Relaxed point defects in Al8Sb2Te9 (P21)

Each is one defect in a periodic cell, named by the atoms that it adds and removes. Nearby atoms may have rearranged, and its site needn't be the most stable one. Unless it was free, the lattice is the bulk crystal's, which may come from another functional.

One Al vacancy (Al31Sb8Te36, charge -3), relaxed in r2SCAN:
75
Lattice="0.6165 7.02 -11.3128 0.6165 -7.02 -11.3128 -15.2288 0 0.0431" pbc="T T T"
Te -1.584 -0.801 -20.741
Al -10.239 -0.062 -20.305
Te -12.627 -0.801 -19.806
Al -6.216 -0.05 -19.36
Sb -8.533 -0.76 -18.422
Al -1.91 -0.053 -18.298
Te -2.163 2.653 -18.298
Te -4.393 -0.936 -17.618
Sb -13.116 2.319 -17.262
Sb 0.04 -0.825 -16.738
Al -0.184 3.421 -16.654
Al -0.292 -3.442 -16.61
Te -9.022 2.569 -16.263
Te -11.196 -0.855 -15.558
Sb -4.87 -4.275 -15.469
Sb -4.884 2.724 -15.467
Al -11.522 3.471 -15.54
Al -11.394 -3.413 -15.44
Al -4.908 0.093 -15.19
Al -7.195 -3.532 -14.547
Te -7.352 -0.838 -14.53
Al -7.204 3.47 -14.548
Al -0.668 -0.058 -14.333
Te -0.743 -4.313 -14.109
Te -0.747 2.667 -14.142
Al -3.219 -3.508 -13.58
Al -3.203 3.486 -13.605
Te -3.125 -0.836 -13.459
Al -12.134 0.089 -13.355
Te -11.895 -4.341 -13.105
Te -11.832 2.67 -13.124
Te -14.346 -0.844 -12.391
Te -14.353 6.133 -12.379
Te -8.027 -4.319 -12.111
Al -7.971 -0.002 -12.084
Te -8.029 2.695 -12.106
Te -10.341 -0.928 -11.457
Te -10.297 6.082 -11.507
Te -3.678 -4.432 -11.084
Te -3.67 2.591 -11.092
Al -6.078 -3.508 -10.507
Te -5.994 -0.815 -10.496
Al -6.07 3.515 -10.518
Te -5.984 6.205 -10.493
Te 0.339 -4.346 -10.175
Te 0.305 2.577 -10.134
Te -2.133 -0.813 -9.462
Al -1.848 -3.379 -9.279
Al -1.845 3.676 -9.299
Te -10.871 -4.368 -9.125
Te -10.841 2.66 -9.127
Al -10.759 -0.011 -8.974
Te -13.234 -0.832 -8.458
Al -13.268 3.642 -8.412
Al -13.309 -3.535 -8.249
Te -6.678 -4.364 -8.07
Al -6.839 -0.029 -8.064
Te -6.679 2.665 -8.071
Al -9.127 -3.423 -7.377
Al -9.119 3.636 -7.361
Sb -9.122 -0.791 -7.078
Al -2.596 0.019 -7.1
Te -2.787 2.674 -6.995
Te -5.004 -0.934 -6.334
Al -13.685 -0.008 -5.979
Sb -13.715 2.648 -5.954
Sb -0.867 -0.91 -5.332
Te -9.62 2.548 -4.945
Te -11.864 -0.865 -4.246
Al -5.511 0.118 -3.902
Te -7.933 -0.847 -3.218
Al -1.316 0.024 -2.899
Te -3.758 -0.841 -2.153
Al -12.768 0.128 -1.934
Al -8.552 0.008 -0.783

One Al vacancy (Al31Sb8Te36, charge -2, atomic moments summing to 0.5 μB), loosely relaxed in r2SCAN:
75
Lattice="0.6165 7.02 -11.3128 0.6165 -7.02 -11.3128 -15.2288 0 0.0431" pbc="T T T"
Te -1.564 -0.805 -20.772
Al -10.263 -0.061 -20.281
Te -12.688 -0.837 -19.835
Al -6.226 -0.049 -19.346
Sb -8.55 -0.77 -18.397
Al -1.91 -0.015 -18.353
Te -2.176 2.675 -18.301
Te -4.368 -0.934 -17.62
Sb -13.142 2.326 -17.266
Sb 0.005 -0.809 -16.702
Al -0.2 3.45 -16.661
Al -0.239 -3.473 -16.629
Te -9.022 2.56 -16.262
Te -11.352 -0.869 -15.606
Sb -4.859 -4.271 -15.477
Sb -4.88 2.739 -15.481
Al -11.516 3.457 -15.54
Al -11.376 -3.442 -15.439
Al -4.899 0.11 -15.199
Al -7.177 -3.537 -14.534
Te -7.338 -0.842 -14.526
Al -7.201 3.471 -14.545
Al -0.629 0.024 -14.265
Te -0.723 -4.296 -14.113
Te -0.729 2.721 -14.129
Al -3.21 -3.506 -13.585
Al -3.213 3.496 -13.602
Te -3.087 -0.827 -13.491
Al -12.078 0.11 -13.32
Te -11.924 -4.344 -13.105
Te -11.848 2.687 -13.117
Te -14.296 -0.873 -12.392
Te -14.35 6.12 -12.375
Te -8.032 -4.326 -12.108
Al -7.941 0.002 -12.079
Te -8.028 2.693 -12.105
Te -10.312 -0.941 -11.46
Te -10.317 6.082 -11.488
Te -3.68 -4.426 -11.089
Te -3.679 2.585 -11.096
Al -6.085 -3.51 -10.505
Te -5.975 -0.82 -10.49
Al -6.077 3.515 -10.511
Te -5.992 6.203 -10.473
Te 0.319 -4.376 -10.183
Te 0.299 2.561 -10.176
Te -2.105 -0.805 -9.445
Al -1.858 -3.373 -9.29
Al -1.851 3.665 -9.322
Te -10.881 -4.377 -9.126
Te -10.833 2.648 -9.142
Al -10.761 -0.024 -8.974
Te -13.241 -0.846 -8.454
Al -13.266 3.592 -8.445
Al -13.321 -3.549 -8.277
Te -6.685 -4.367 -8.066
Al -6.839 -0.034 -8.063
Te -6.68 2.661 -8.065
Al -9.131 -3.424 -7.375
Al -9.122 3.626 -7.36
Sb -9.125 -0.793 -7.075
Al -2.604 0.03 -7.089
Te -2.766 2.697 -6.994
Te -5.004 -0.929 -6.326
Al -13.688 -0.02 -5.971
Sb -13.676 2.634 -5.975
Sb -0.875 -0.891 -5.32
Te -9.607 2.547 -4.934
Te -11.861 -0.877 -4.249
Al -5.517 0.123 -3.894
Te -7.942 -0.845 -3.205
Al -1.324 0.039 -2.883
Te -3.762 -0.833 -2.141
Al -12.761 0.121 -1.937
Al -8.557 0.002 -0.764

One interstitial Te atom (Al32Sb8Te37, charge -2), loosely relaxed in r2SCAN:
77
Lattice="0.6165 7.02 -11.3128 0.6165 -7.02 -11.3128 -15.2288 0 0.0431" pbc="T T T"
Te -1.399 -0.794 -20.838
Al -10.164 0.048 -20.315
Te -12.679 -0.806 -20.043
Al -6.238 0.035 -19.378
Al -2.053 0.008 -18.511
Sb -8.528 -0.703 -18.404
Te -4.39 -0.947 -17.72
Al -13.277 0.017 -17.62
Sb -13.161 2.661 -17.302
Sb -0.343 -0.9 -16.733
Al -0.245 -3.584 -16.599
Al -0.338 3.493 -16.611
Te -8.974 2.499 -16.212
Te -11.376 -0.688 -16.044
Sb -4.804 -4.314 -15.496
Sb -4.837 2.752 -15.495
Al -11.372 3.411 -15.459
Al -4.753 0.113 -15.283
Al -11.191 -3.201 -15.072
Te -7.118 -0.843 -14.663
Al -7.072 -3.521 -14.517
Al -7.159 3.407 -14.468
Al -0.667 0.002 -14.264
Te -0.746 -4.327 -14.083
Te -0.748 2.682 -14.109
Al -3.221 -3.535 -13.566
Al -12.097 0.083 -13.615
Al -3.241 3.487 -13.565
Te -3.061 -0.842 -13.485
Te -12.211 -4.526 -13.07
Te -11.915 2.61 -13.108
Te -10.25 -1.609 -12.844
Te -14.223 -0.94 -12.556
Te -14.423 5.959 -12.396
Al -7.881 -0.219 -12.165
Te -7.9 -4.358 -12.081
Te -8.025 2.537 -12.109
Te -10.27 6.068 -11.453
Te -3.628 -4.482 -11.073
Te -3.699 2.586 -11.055
Te -5.601 -0.824 -10.629
Al -5.982 -3.402 -10.49
Al -6.152 3.451 -10.466
Te -5.944 6.15 -10.405
Te 0.359 -4.352 -10.185
Te 0.347 2.563 -10.09
Te -9.026 -0.819 -9.864
Te -1.89 -0.781 -9.43
Al -1.845 -3.351 -9.333
Al -1.849 3.655 -9.319
Te -10.829 -4.266 -9.113
Te -10.866 2.661 -8.984
Al -13.255 -3.41 -8.394
Te -13.228 -0.723 -8.394
Al -13.296 3.542 -8.261
Al -7.121 -0.094 -8.167
Al -10.743 0.117 -8.176
Te -6.705 -4.291 -8.075
Te -6.745 2.599 -8.026
Al -9.119 -3.245 -7.275
Al -9.108 3.691 -7.288
Al -2.672 0.002 -7.126
Te -2.807 -4.336 -7.033
Te -2.761 2.68 -6.997
Te -5.069 -0.908 -6.426
Sb -9.031 -0.75 -6.33
Al -13.746 0.027 -5.888
Sb -13.584 2.712 -5.735
Sb -0.948 -0.85 -5.298
Te -9.612 2.65 -4.825
Te -11.901 -0.93 -4.205
Al -5.501 0.077 -3.951
Te -7.864 -0.909 -3.055
Al -1.372 0.011 -2.839
Te -3.801 -0.845 -2.127
Al -12.832 -0.032 -1.9
Al -8.47 -0.007 -0.682

One interstitial Te atom (Al32Sb8Te37, charge -1, atomic moments summing to 0.5 μB), relaxed in r2SCAN:
77
Lattice="0.6165 7.02 -11.3128 0.6165 -7.02 -11.3128 -15.2288 0 0.0431" pbc="T T T"
Te -1.384 -0.804 -20.833
Al -10.148 0.031 -20.309
Te -12.664 -0.802 -19.99
Al -6.233 0.033 -19.367
Al -2.024 -0.001 -18.505
Sb -8.526 -0.723 -18.394
Te -4.373 -0.951 -17.723
Al -13.193 -0.056 -17.515
Sb -13.14 2.613 -17.277
Sb -0.32 -0.899 -16.701
Al -0.328 -3.576 -16.612
Al -0.333 3.449 -16.61
Te -8.995 2.484 -16.175
Te -11.325 -0.814 -15.872
Sb -4.832 -4.304 -15.49
Sb -4.843 2.75 -15.501
Al -11.38 3.453 -15.455
Al -11.401 -3.453 -15.447
Al -4.751 0.11 -15.287
Te -7.114 -0.817 -14.621
Al -7.102 -3.487 -14.508
Al -7.154 3.394 -14.453
Al -0.667 0.002 -14.229
Te -0.746 -4.324 -14.096
Te -0.752 2.686 -14.105
Al -3.23 -3.53 -13.568
Al -3.245 3.491 -13.572
Te -3.07 -0.842 -13.476
Al -12.126 0.155 -13.506
Te -12.071 -4.367 -13.149
Te -11.968 2.694 -13.107
Te -10.183 -1.314 -12.58
Te -14.238 -0.918 -12.493
Te -14.352 6.046 -12.407
Te -7.93 -4.327 -12.08
Al -7.81 -0.125 -12.094
Te -8.041 2.582 -12.071
Te -10.286 6.124 -11.486
Te -3.639 -4.476 -11.075
Te -3.711 2.59 -11.067
Te -5.587 -0.81 -10.578
Al -5.996 -3.412 -10.482
Al -6.138 3.487 -10.462
Te -5.954 6.179 -10.416
Te 0.365 -4.389 -10.202
Te 0.318 2.567 -10.185
Te -9.028 -0.937 -9.74
Te -1.88 -0.797 -9.433
Al -1.831 -3.37 -9.341
Al -1.857 3.647 -9.338
Te -10.825 -4.291 -9.084
Te -10.86 2.633 -9.023
Al -13.265 -3.476 -8.386
Te -13.248 -0.781 -8.434
Al -13.304 3.541 -8.397
Al -6.975 -0.085 -8.163
Al -10.798 0.108 -8.179
Te -6.699 -4.293 -8.052
Te -6.727 2.616 -8.028
Al -9.104 3.676 -7.317
Al -9.118 -3.303 -7.231
Al -2.658 -0.012 -7.131
Te -2.796 -4.351 -7.042
Te -2.802 2.665 -7.027
Te -5.044 -0.936 -6.396
Sb -9.014 -0.752 -6.394
Al -13.78 -0.061 -5.937
Sb -13.744 2.62 -5.94
Sb -0.965 -0.895 -5.29
Te -9.608 2.636 -4.867
Te -11.888 -0.883 -4.249
Al -5.502 0.089 -3.934
Te -7.876 -0.914 -3.08
Al -1.367 0.013 -2.841
Te -3.795 -0.842 -2.118
Al -12.793 0.097 -1.938
Al -8.477 0.023 -0.702

One interstitial Sb atom (Al32Sb9Te36, charge +1), loosely relaxed in r2SCAN:
77
Lattice="0.6165 7.02 -11.3128 0.6165 -7.02 -11.3128 -15.2288 0 0.0431" pbc="T T T"
Te -1.57 -0.796 -20.744
Al -10.085 -0.037 -20.293
Te -12.574 -0.843 -19.769
Al -6.202 -0.039 -19.352
Sb -8.495 -0.793 -18.37
Al -2.051 0.017 -18.377
Te -2.249 2.688 -18.214
Te -4.403 -0.969 -17.596
Sb -13.023 2.685 -17.449
Al -13.053 0.02 -17.31
Al -0.343 -3.564 -16.658
Sb -0.236 -0.892 -16.655
Al -0.223 3.429 -16.66
Te -8.939 2.534 -16.234
Al -11.335 -3.474 -15.578
Sb -4.863 -4.282 -15.506
Te -11.237 -0.811 -15.541
Sb -4.865 2.748 -15.467
Al -11.35 3.475 -15.548
Al -4.92 0.128 -15.191
Al -7.159 -3.547 -14.522
Te -7.337 -0.857 -14.507
Al -7.158 3.479 -14.48
Te -0.821 -4.326 -14.181
Al -0.792 0.029 -14.246
Te -0.707 2.705 -14.134
Al -3.285 -3.501 -13.578
Al -3.212 3.502 -13.585
Te -3.171 -0.823 -13.41
Te -11.374 -4.473 -13.192
Al -12.005 0.232 -13.215
Te -11.873 2.784 -13.144
Te -14.323 6.242 -12.344
Te -14.355 -0.433 -12.213
Te -7.948 -4.339 -12.085
Al -7.887 0.002 -12.061
Te -8.023 2.684 -12.07
Sb -13.656 -3.215 -11.619
Te -10.293 -0.955 -11.477
Te -10.269 6.032 -11.471
Te -3.706 -4.445 -11.083
Te -3.662 2.574 -11.095
Al -6.067 -3.494 -10.46
Al -6.062 3.507 -10.493
Te -5.958 6.192 -10.456
Te -5.952 -0.818 -10.45
Te 0.324 2.716 -10.181
Te 0.008 -4.801 -9.765
Te -2.059 -0.787 -9.457
Al -1.889 3.671 -9.322
Al -2.068 -3.33 -9.239
Te -10.832 2.653 -9.153
Te -10.703 -4.395 -9.137
Al -10.756 -0.026 -8.973
Al -13.177 -3.413 -8.728
Te -13.263 -0.758 -8.454
Al -13.242 3.507 -8.374
Te -6.609 -4.369 -8.02
Al -6.828 -0.029 -8.043
Te -6.637 2.656 -8.049
Al -9.063 3.619 -7.407
Al -9.029 -3.414 -7.327
Sb -9.123 -0.787 -7.071
Al -2.617 0.004 -7.086
Te -2.825 2.67 -7.031
Te -4.999 -0.948 -6.312
Al -13.672 -0.074 -5.933
Sb -13.754 2.596 -5.933
Sb -0.871 -0.914 -5.309
Te -9.584 2.562 -4.984
Te -11.775 -0.867 -4.27
Al -5.503 0.116 -3.88
Te -7.93 -0.849 -3.199
Al -1.352 0.007 -2.881
Te -3.763 -0.837 -2.103
Al -12.694 0.015 -1.943
Al -8.504 -0.002 -0.755

One interstitial Sb atom (Al32Sb9Te36, charge +3), loosely relaxed in r2SCAN:
77
Lattice="0.6165 7.02 -11.3128 0.6165 -7.02 -11.3128 -15.2288 0 0.0431" pbc="T T T"
Te -1.427 -0.846 -20.86
Al -10.109 -0.092 -20.307
Te -12.628 -0.888 -19.803
Al -6.228 -0.068 -19.388
Al -2.049 -0.096 -18.505
Sb -8.511 -0.78 -18.36
Te -2.213 2.587 -18.303
Te -4.408 -1.003 -17.658
Al -13.051 -0.154 -17.285
Sb -13.125 2.52 -17.197
Sb -0.291 -0.928 -16.716
Al -0.323 -3.591 -16.587
Al -0.323 3.391 -16.618
Te -9.001 2.538 -16.257
Te -11.128 -0.864 -15.609
Sb -4.87 -4.312 -15.518
Sb -4.872 2.717 -15.519
Al -11.353 3.501 -15.452
Al -11.32 -3.54 -15.435
Al -4.92 0.096 -15.244
Te -7.332 -0.887 -14.569
Al -7.164 -3.58 -14.524
Al -7.166 3.463 -14.533
Al -0.885 0.082 -14.357
Te -0.773 -4.386 -14.105
Te -0.763 2.707 -14.088
Al -3.258 -3.558 -13.613
Al -3.284 3.486 -13.592
Te -3.183 -0.863 -13.446
Al -11.951 0.234 -13.326
Te -11.914 -4.323 -13.086
Te -11.968 2.76 -13.085
Te -14.218 -1.075 -12.918
Te -14.344 6.135 -12.345
Al -7.915 -0.002 -12.156
Te -8.06 -4.372 -12.125
Te -8.041 2.664 -12.127
Te -10.31 -0.964 -11.523
Te -10.297 6.036 -11.479
Te -3.745 -4.506 -11.112
Te -3.732 2.524 -11.108
Al -6.155 -3.556 -10.5
Te -6.063 -0.876 -10.494
Al -6.123 3.492 -10.496
Te -5.977 6.165 -10.486
Te 0.314 -3.768 -10.241
Sb 0.262 -0.585 -10.159
Te 0.325 2.576 -10.222
Te -2.589 -0.825 -9.448
Al -1.964 3.609 -9.361
Al -2.099 -3.429 -9.297
Te -10.827 -4.418 -9.177
Te -10.779 2.709 -9.177
Al -10.482 0.077 -9.063
Al -13.204 3.443 -8.358
Al -13.156 -3.599 -8.266
Te -6.677 -4.396 -8.051
Te -12.802 -0.929 -8.099
Al -6.785 -0.051 -8.042
Te -6.654 2.636 -8.047
Al -9.101 -3.428 -7.379
Al -9.064 3.624 -7.334
Sb -9.073 -0.793 -7.05
Al -2.666 0.053 -6.97
Te -2.81 2.686 -7.003
Te -4.991 -1.005 -6.292
Sb -13.724 2.62 -5.901
Al -13.674 -0.021 -5.745
Sb -0.871 -0.954 -5.317
Te -9.598 2.505 -4.944
Te -11.778 -0.849 -4.151
Al -5.525 0.093 -3.869
Te -7.951 -0.875 -3.225
Al -1.372 -0.049 -2.847
Te -3.794 -0.863 -2.096
Al -12.743 0.127 -1.854
Al -8.53 -0.029 -0.78

One interstitial Sb atom (Al32Sb9Te36, charge -1), loosely relaxed in r2SCAN:
77
Lattice="0.6165 7.02 -11.3128 0.6165 -7.02 -11.3128 -15.2288 0 0.0431" pbc="T T T"
Te -1.484 -0.818 -20.791
Al -10.131 0.049 -20.358
Te -12.62 -0.818 -19.897
Al -6.236 -0.035 -19.351
Sb -8.575 -0.713 -18.411
Al -2.034 -0.011 -18.44
Te -4.399 -0.969 -17.647
Al -13.068 -0.064 -17.407
Sb -13.087 2.614 -17.31
Sb -0.242 -0.91 -16.718
Al -0.301 -3.588 -16.628
Al -0.286 3.438 -16.627
Te -8.975 2.572 -16.229
Te -11.269 -0.843 -15.643
Al -11.408 -3.516 -15.476
Sb -4.878 2.717 -15.48
Al -11.369 3.494 -15.48
Sb -4.866 -4.304 -15.407
Al -4.975 0.085 -15.245
Te -7.45 -0.829 -14.721
Al -7.176 -3.488 -14.502
Al -7.171 3.424 -14.462
Al -0.687 0.036 -14.294
Te -0.733 -4.341 -14.121
Te -0.748 2.706 -14.117
Te -3.083 -0.849 -13.615
Al -3.255 3.457 -13.564
Al -3.215 -3.539 -13.528
Al -12.265 0.161 -13.365
Te -12.041 2.726 -13.161
Te -11.977 -4.291 -13.118
Te -14.407 -0.917 -12.448
Te -14.371 6.127 -12.352
Te -8.036 -4.357 -12.103
Al -7.909 -0.122 -12.108
Te -8.024 2.586 -12.063
Te -10.469 -0.879 -11.72
Te -10.348 6.09 -11.514
Te -5.516 -1.025 -11.309
Te -3.636 -4.53 -11.072
Te -3.699 2.537 -11.055
Al -6.064 -3.462 -10.553
Te -6.037 6.147 -10.464
Al -6.117 3.445 -10.45
Te 0.35 -4.406 -10.191
Te 0.313 2.578 -10.187
Sb -7.857 -1.155 -9.419
Te -2.074 -0.82 -9.444
Al -1.852 -3.391 -9.338
Al -1.866 3.64 -9.324
Te -10.782 2.666 -9.173
Te -10.783 -4.276 -9.129
Al -10.588 -0.043 -9.092
Te -13.171 -0.794 -8.527
Al -13.233 3.506 -8.45
Al -13.235 -3.457 -8.433
Te -6.626 -4.397 -8.071
Te -6.677 2.804 -7.908
Al -6.991 0.212 -7.457
Al -9.01 -3.272 -7.359
Al -9.151 3.686 -7.341
Al -2.647 -0.017 -7.098
Te -2.784 -4.357 -7.012
Te -2.805 2.655 -7.009
Sb -9.435 -0.685 -6.701
Te -5.019 -0.948 -6.179
Al -13.677 -0.074 -6.028
Sb -13.718 2.603 -5.994
Sb -0.877 -0.903 -5.332
Te -9.625 2.579 -4.923
Te -11.907 -0.842 -4.199
Al -5.486 0.102 -3.758
Te -7.928 -0.893 -3.175
Al -1.345 -0.004 -2.871
Te -3.739 -0.878 -2.034
Al -12.821 0.166 -1.906
Al -8.567 0.002 -0.773

One interstitial Sb atom (Al32Sb9Te36, charge -3), loosely relaxed in r2SCAN:
77
Lattice="0.6165 7.02 -11.3128 0.6165 -7.02 -11.3128 -15.2288 0 0.0431" pbc="T T T"
Te -5.307 -0.141 -21.684
Te -1.365 -0.654 -20.713
Al -10.157 -0.021 -20.228
Te -12.666 -0.766 -19.723
Al -6.279 0.087 -19.244
Sb -8.545 -0.849 -18.354
Al -2.069 0.096 -18.396
Te -4.42 -0.855 -17.562
Al -13.15 0.007 -17.238
Sb -13.177 2.687 -17.234
Al -0.346 -3.488 -16.629
Sb -0.352 -0.807 -16.582
Al -0.388 3.538 -16.615
Te -9.076 2.624 -16.075
Sb -4.772 -4.191 -15.598
Al -11.385 -3.45 -15.475
Te -11.266 -0.766 -15.537
Sb -4.965 2.933 -15.497
Al -11.466 3.546 -15.392
Al -5.018 0.29 -15.155
Al -7.12 -3.58 -14.668
Te -7.394 -0.954 -14.625
Al -7.304 3.651 -14.31
Te -0.798 -4.221 -14.136
Al -0.856 0.116 -14.142
Te -0.857 2.791 -14.123
Al -3.283 -3.37 -13.595
Al -3.346 3.576 -13.525
Te -3.279 -0.688 -13.368
Te -12.087 -4.23 -13.157
Al -12.246 0.178 -13.227
Te -12.197 2.744 -13.089
Te -14.447 -0.852 -12.386
Te -14.505 6.197 -12.415
Te -8.014 -4.291 -12.305
Te -6.883 1.823 -12.295
Al -7.94 -0.492 -12.043
Te -8.88 4.265 -11.925
Te -10.48 -0.967 -11.472
Sb -10.462 6.598 -11.533
Te -3.503 -4.365 -11.151
Te -3.647 2.81 -11
Al -6.294 3.919 -10.529
Al -6.128 -4.199 -10.398
Te -6.103 -1.323 -10.356
Te 0.38 -4.343 -10.16
Te 0.359 2.694 -10.188
Te -2.029 -0.687 -9.504
Al -1.819 -3.254 -9.375
Al -1.815 3.79 -9.378
Te -10.885 2.679 -9.144
Te -10.82 -4.334 -9.027
Al -10.78 0.001 -8.983
Te -13.285 -0.765 -8.455
Al -13.244 -3.445 -8.359
Al -13.271 3.573 -8.38
Al -6.892 -0.102 -8.122
Te -6.75 2.571 -8.136
Te -6.77 -4.296 -7.737
Al -9.088 3.559 -7.399
Al -9.176 -3.351 -7.188
Al -2.65 0.104 -7.172
Te -2.822 -4.245 -7.066
Te -2.78 2.779 -7.076
Sb -9.196 -0.728 -7.038
Te -4.98 -0.9 -6.39
Al -13.744 0 -5.959
Sb -13.761 2.681 -5.942
Sb -0.96 -0.8 -5.326
Te -9.675 2.544 -4.974
Te -11.911 -0.799 -4.226
Al -5.488 0.218 -4.004
Te -7.883 -0.68 -3.386
Al -1.493 0.119 -2.886
Te -3.881 -0.738 -2.131
Al -12.966 0.22 -1.996
Al -8.53 0.016 -0.857

One interstitial Sb atom (Al32Sb9Te36, charge +2, atomic moments summing to 0.5 μB), loosely relaxed in r2SCAN:
77
Lattice="0.6165 7.02 -11.3128 0.6165 -7.02 -11.3128 -15.2288 0 0.0431" pbc="T T T"
Te -1.503 -0.767 -20.778
Al -10.113 -0.044 -20.3
Te -12.604 -0.839 -19.769
Al -6.221 -0.039 -19.367
Sb -8.515 -0.787 -18.378
Al -2.049 -0.006 -18.415
Te -2.204 2.673 -18.287
Te -4.409 -0.961 -17.621
Al -13.064 -0.068 -17.28
Sb -13.107 2.595 -17.202
Sb -0.264 -0.925 -16.664
Al -0.328 -3.594 -16.628
Al -0.314 3.459 -16.605
Te -8.948 2.528 -16.257
Al -11.314 -3.498 -15.611
Sb -4.832 -4.279 -15.51
Te -11.226 -0.839 -15.531
Sb -4.85 2.756 -15.491
Al -11.307 3.487 -15.479
Al -4.924 0.135 -15.212
Al -7.13 -3.54 -14.526
Te -7.338 -0.855 -14.535
Al -7.148 3.477 -14.508
Al -0.868 0.05 -14.3
Te -0.749 -4.317 -14.109
Te -0.763 2.711 -14.104
Al -3.252 -3.508 -13.575
Al -3.26 3.52 -13.559
Te -3.2 -0.824 -13.409
Te -11.43 -4.536 -13.239
Al -11.997 0.258 -13.227
Te -11.863 2.801 -13.091
Te -14.395 -0.396 -12.291
Te -14.349 6.174 -12.337
Te -7.938 -4.338 -12.092
Al -7.865 0.012 -12.09
Te -8.011 2.688 -12.092
Sb -13.445 -3.026 -11.662
Te -10.285 -0.938 -11.497
Te -10.269 6.037 -11.473
Te -3.675 -4.453 -11.08
Te -3.672 2.576 -11.076
Al -6.056 -3.493 -10.46
Te -5.954 -0.819 -10.458
Al -6.069 3.512 -10.491
Te -5.96 6.194 -10.461
Te 0.313 2.685 -10.174
Te 0.205 -4.626 -9.891
Te -2.039 -0.763 -9.469
Al -2.02 -3.303 -9.286
Al -1.887 3.689 -9.32
Te -10.837 2.646 -9.158
Te -10.811 -4.378 -9.128
Al -10.749 -0.029 -8.985
Te -13.254 -0.843 -8.461
Al -13.247 3.506 -8.394
Al -13.186 -3.504 -8.303
Al -6.831 -0.024 -8.052
Te -6.648 2.66 -8.051
Te -6.647 -4.368 -8.034
Al -9.06 -3.395 -7.353
Al -9.072 3.621 -7.412
Sb -9.131 -0.775 -7.075
Al -2.634 0.013 -7.101
Te -2.815 2.679 -7.017
Te -5.004 -0.959 -6.332
Sb -13.746 2.584 -5.957
Al -13.689 -0.089 -5.947
Sb -0.892 -0.894 -5.31
Te -9.556 2.553 -4.984
Te -11.781 -0.871 -4.284
Al -5.504 0.116 -3.902
Te -7.932 -0.852 -3.214
Al -1.358 0.003 -2.861
Te -3.783 -0.818 -2.103
Al -12.729 -0.058 -1.944
Al -8.496 -0.003 -0.769

One interstitial Sb atom (Al32Sb9Te36, charge -2, atomic moments summing to 0.4 μB), loosely relaxed in r2SCAN:
77
Lattice="0.6165 7.02 -11.3128 0.6165 -7.02 -11.3128 -15.2288 0 0.0431" pbc="T T T"
Te -1.489 -0.816 -20.801
Al -10.139 0.042 -20.372
Te -12.63 -0.821 -19.928
Al -6.247 -0.009 -19.355
Al -2.051 -0.011 -18.451
Sb -8.579 -0.722 -18.422
Te -4.418 -0.953 -17.645
Al -13.065 -0.07 -17.434
Sb -13.097 2.612 -17.32
Sb -0.24 -0.91 -16.753
Al -0.303 -3.587 -16.64
Al -0.295 3.447 -16.646
Te -8.994 2.534 -16.211
Te -11.287 -0.845 -15.654
Al -11.406 -3.516 -15.476
Sb -4.903 2.721 -15.467
Al -11.378 3.476 -15.481
Sb -4.865 -4.297 -15.414
Al -4.995 0.086 -15.228
Te -7.453 -0.841 -14.668
Al -7.18 -3.495 -14.499
Al -7.202 3.43 -14.446
Al -0.696 0.036 -14.332
Te -0.738 -4.344 -14.134
Te -0.755 2.707 -14.142
Te -3.074 -0.849 -13.638
Al -3.261 3.467 -13.571
Al -3.219 -3.536 -13.523
Al -12.256 0.157 -13.353
Te -11.973 -4.309 -13.122
Te -12.001 2.724 -13.148
Te -14.431 -0.889 -12.47
Te -14.375 6.112 -12.355
Te -8.025 -4.336 -12.092
Al -7.889 -0.144 -12.031
Te -8.015 2.588 -12.045
Te -10.528 -0.929 -11.751
Te -10.331 6.087 -11.531
Te -5.39 -0.995 -11.236
Te -3.636 -4.522 -11.069
Te -3.692 2.561 -11.06
Al -6.069 -3.386 -10.528
Al -6.122 3.462 -10.439
Te -6.015 6.169 -10.447
Te 0.347 -4.402 -10.21
Te 0.315 2.582 -10.194
Sb -7.918 -1.096 -9.487
Al -1.855 -3.389 -9.355
Te -1.973 -0.81 -9.416
Al -1.861 3.642 -9.328
Te -10.789 -4.286 -9.146
Te -10.794 2.627 -9.149
Al -10.524 -0.097 -9.044
Al -13.233 -3.463 -8.45
Te -13.136 -0.808 -8.534
Al -13.224 3.503 -8.449
Te -6.647 -4.37 -8.063
Te -6.673 2.807 -7.9
Al -7.023 0.199 -7.475
Al -9.149 3.677 -7.356
Al -9.042 -3.287 -7.319
Al -2.66 -0.017 -7.099
Te -2.792 -4.355 -7.026
Te -2.809 2.656 -7.014
Sb -9.377 -0.739 -6.564
Te -5.02 -0.953 -6.2
Al -13.679 -0.077 -6.048
Sb -13.723 2.603 -5.993
Sb -0.881 -0.895 -5.341
Te -9.625 2.581 -4.929
Te -11.93 -0.859 -4.208
Al -5.494 0.107 -3.784
Te -7.927 -0.883 -3.154
Al -1.338 -0.005 -2.877
Te -3.744 -0.866 -2.053
Al -12.824 0.151 -1.917
Al -8.538 0.022 -0.753
